Relaxed point defects in AsON (I212121)

Each is one defect in a periodic cell, named by the atoms that it adds and removes. Nearby atoms may have rearranged, and its site needn't be the most stable one. Unless it was free, the lattice is the bulk crystal's, which may come from another functional.

One interstitial H atom (As24HN24O24, charge +1), loosely relaxed in r2SCAN+rVV10:
73
Lattice="10.0675 0 0 5.0338 -9.4388 0 -2.5169 -2.3597 -10.9375" pbc="T T T"
N 3.819 -11.484 -10.911
N 6.317 -9.661 -10.931
N 11.361 -9.679 -10.93
N 8.725 -6.793 -10.933
N 1.203 -5.045 -10.897
N 6.218 -4.964 -10.877
H 0.798 -4.304 -10.29
As 7.581 -10.57 -10.161
As 2.543 -10.589 -10.139
As 2.563 -5.915 -10.071
As 7.481 -5.875 -10.113
O 1.756 -2.363 -9.156
O 3.326 -9.411 -9.09
O 8.361 -9.414 -9.094
O 1.732 -7.065 -9.075
O 6.744 -7.06 -9.06
O 3.309 -4.671 -9.115
O 8.337 -4.692 -9.132
O 6.781 -2.332 -9.109
As 7.566 -3.506 -8.064
As 2.535 -8.265 -8.025
As 7.571 -8.244 -8.043
As 2.543 -3.475 -8.037
N 6.313 -9.155 -7.265
N 11.327 -9.154 -7.263
N 3.794 -7.329 -7.279
N 8.831 -7.324 -7.278
N 1.262 -4.4 -7.318
N 6.308 -4.413 -7.284
N 3.813 -2.581 -7.28
N 8.836 -2.608 -7.295
As 5.06 -8.232 -6.492
As 10.081 -8.228 -6.477
As 0.017 -3.503 -6.487
As 5.065 -3.5 -6.486
O 4.259 -9.401 -5.45
O 5.86 -7.042 -5.474
O 10.892 -7.043 -5.46
O 4.267 -4.682 -5.458
O 0.821 -2.324 -5.464
O 9.287 -9.403 -5.436
O 9.311 -4.686 -5.446
O 5.853 -2.324 -5.449
As 5.087 -5.856 -4.435
As 10.113 -5.864 -4.414
As 0.029 -1.141 -4.423
As 5.066 -1.14 -4.411
N 6.323 -9.661 -3.651
N 6.35 -4.949 -3.664
N 11.363 -9.661 -3.649
N 3.858 -6.761 -3.601
N 8.869 -6.769 -3.609
N 11.386 -4.956 -3.642
N 3.813 -2.051 -3.61
N 8.848 -2.052 -3.628
As 2.566 -5.881 -2.865
As 7.59 -5.864 -2.864
As 2.549 -1.12 -2.87
As 7.584 -1.133 -2.867
O 8.366 -9.417 -1.787
O 13.412 -9.41 -1.813
O 6.785 -7.042 -1.831
O 11.838 -7.039 -1.819
O 3.316 -4.671 -1.771
O 8.351 -4.681 -1.798
O 1.714 -2.291 -1.816
O 6.762 -2.315 -1.846
As 7.574 -8.205 -0.779
As 12.624 -8.227 -0.78
As 2.388 -3.557 -0.838
As 7.525 -3.498 -0.808
N 6.213 -4.411 -0.092
N 11.35 -9.121 -0.009

One interstitial H atom (As24HN24O24, charge -1), loosely relaxed in r2SCAN+rVV10:
73
Lattice="10.0675 0 0 5.0338 -9.4388 0 -2.5169 -2.3597 -10.9375" pbc="T T T"
N 3.797 -11.525 -10.925
N 6.319 -9.75 -10.908
N 6.137 -4.978 -10.868
H 0.611 -4.314 -10.374
As 2.528 -10.609 -10.158
As 7.608 -10.643 -10.154
As 7.433 -5.874 -10.157
As 2.566 -5.685 -9.933
O 1.666 -7.12 -9.169
O 8.324 -4.702 -9.182
O 3.301 -9.433 -9.12
O 8.358 -9.431 -9.12
O 6.728 -7.071 -9.076
O 1.897 -2.465 -9.141
O 6.769 -2.343 -9.114
As 7.548 -8.264 -8.073
As 2.467 -8.228 -8.122
O 4.014 -4.404 -8.094
As 7.6 -3.502 -8.072
As 2.693 -3.339 -7.779
N -1.143 -2.594 -7.407
N 6.274 -9.165 -7.308
N 11.334 -9.165 -7.265
N 8.807 -7.358 -7.293
N 3.749 -7.349 -7.332
N 1.355 -4.35 -7.257
N 6.447 -4.364 -7.15
N 3.707 -2.235 -6.827
As 4.995 -3.492 -6.626
As 10.071 -8.256 -6.497
As 5.013 -8.23 -6.545
As 0.051 -3.485 -6.517
O 4.25 -9.392 -5.46
O 5.835 -7.042 -5.537
O 10.867 -7.018 -5.517
O 9.301 -4.661 -5.481
O 0.823 -2.295 -5.477
O 9.306 -9.348 -5.371
O 4.298 -4.639 -5.433
O 5.908 -2.376 -5.446
As 10.096 -5.853 -4.457
As 5.093 -5.836 -4.482
As 5.093 -1.205 -4.479
As 0.04 -1.12 -4.435
N 11.364 -9.697 -3.675
N 6.355 -9.646 -3.69
N 6.359 -4.985 -3.659
N 11.378 -4.967 -3.684
N 8.879 -2.063 -3.652
N 3.868 -6.757 -3.641
N 8.875 -6.753 -3.613
N 3.845 -2.069 -3.607
As 2.565 -5.889 -2.914
As 2.556 -1.162 -2.914
As 7.578 -1.18 -2.908
As 7.589 -5.878 -2.839
O 1.652 -2.354 -1.963
O 13.421 -9.438 -1.866
O 11.839 -7.075 -1.884
O 6.765 -2.348 -1.897
O 8.356 -9.472 -1.787
O 6.802 -7.091 -1.825
O 3.269 -4.707 -1.797
O 8.304 -4.713 -1.741
As 2.338 -3.567 -0.879
As 7.575 -8.268 -0.779
As 12.631 -8.255 -0.844
As 7.41 -3.536 -0.761
N 6.042 -4.355 -0.121
N 11.127 -4.446 -0.113
N 11.383 -9.149 -0.038
N 13.877 -7.352 -0.043
N 3.588 -2.694 0

One interstitial H atom (As24HN24O24, atomic moments summing to 0.8 μB), loosely relaxed in r2SCAN+rVV10:
73
Lattice="10.0675 0 0 5.0338 -9.4388 0 -2.5169 -2.3597 -10.9375" pbc="T T T"
N 3.806 -11.519 -10.927
N 8.862 -11.5 -10.936
N 6.324 -9.726 -10.918
N 11.369 -9.689 -10.933
N 6.193 -4.968 -10.884
H 0.652 -4.314 -10.338
As 2.546 -10.607 -10.143
As 7.598 -10.617 -10.14
As 7.449 -5.892 -10.135
As 2.59 -5.759 -10.004
O 3.332 -9.443 -9.095
O 8.361 -9.418 -9.102
O 1.724 -7.093 -9.138
O 6.725 -7.073 -9.059
O 8.311 -4.728 -9.127
O 1.846 -2.401 -9.099
O 6.783 -2.352 -9.112
O 3.657 -4.621 -8.785
As 7.559 -8.256 -8.052
As 2.51 -8.244 -8.093
As 7.582 -3.514 -8.063
As 2.687 -3.469 -7.943
N 8.889 -2.621 -7.354
N 6.302 -9.162 -7.268
N 11.346 -9.162 -7.269
N 3.777 -7.334 -7.319
N 8.823 -7.341 -7.287
N 1.354 -4.384 -7.275
N 6.34 -4.372 -7.211
N 3.816 -2.457 -7.069
As 5.03 -8.232 -6.526
As 10.09 -8.24 -6.503
As 0.064 -3.504 -6.518
As 5.108 -3.433 -6.416
O 4.228 -9.403 -5.485
O 5.831 -7.047 -5.497
O 10.887 -7.035 -5.494
O 9.318 -4.681 -5.486
O 0.815 -2.311 -5.47
O 9.311 -9.378 -5.416
O 4.293 -4.652 -5.428
O 5.926 -2.301 -5.35
As 0.011 -1.125 -4.451
As 5.077 -5.866 -4.437
As 10.099 -5.866 -4.447
As 5.077 -1.106 -4.373
N 6.317 -9.63 -3.712
N 6.344 -4.978 -3.653
N 11.364 -4.973 -3.658
N 8.837 -2.04 -3.651
N 11.361 -9.625 -3.592
N 3.837 -6.767 -3.614
N 8.857 -6.772 -3.638
N 3.807 -2.034 -3.627
As 2.548 -5.883 -2.871
As 7.591 -5.878 -2.855
As 2.504 -1.138 -2.914
As 7.588 -1.133 -2.855
O 1.602 -2.349 -1.995
O 6.765 -2.324 -1.862
O 8.332 -9.45 -1.813
O 13.434 -9.418 -1.805
O 6.8 -7.061 -1.816
O 11.835 -7.055 -1.822
O 3.264 -4.673 -1.794
O 8.34 -4.687 -1.799
As 2.316 -3.532 -0.885
As 7.576 -8.247 -0.779
As 12.632 -8.233 -0.784
As 7.487 -3.517 -0.791
N 11.162 -4.452 -0.072
N 6.173 -4.389 -0.071
N 3.608 -2.641 -0.046
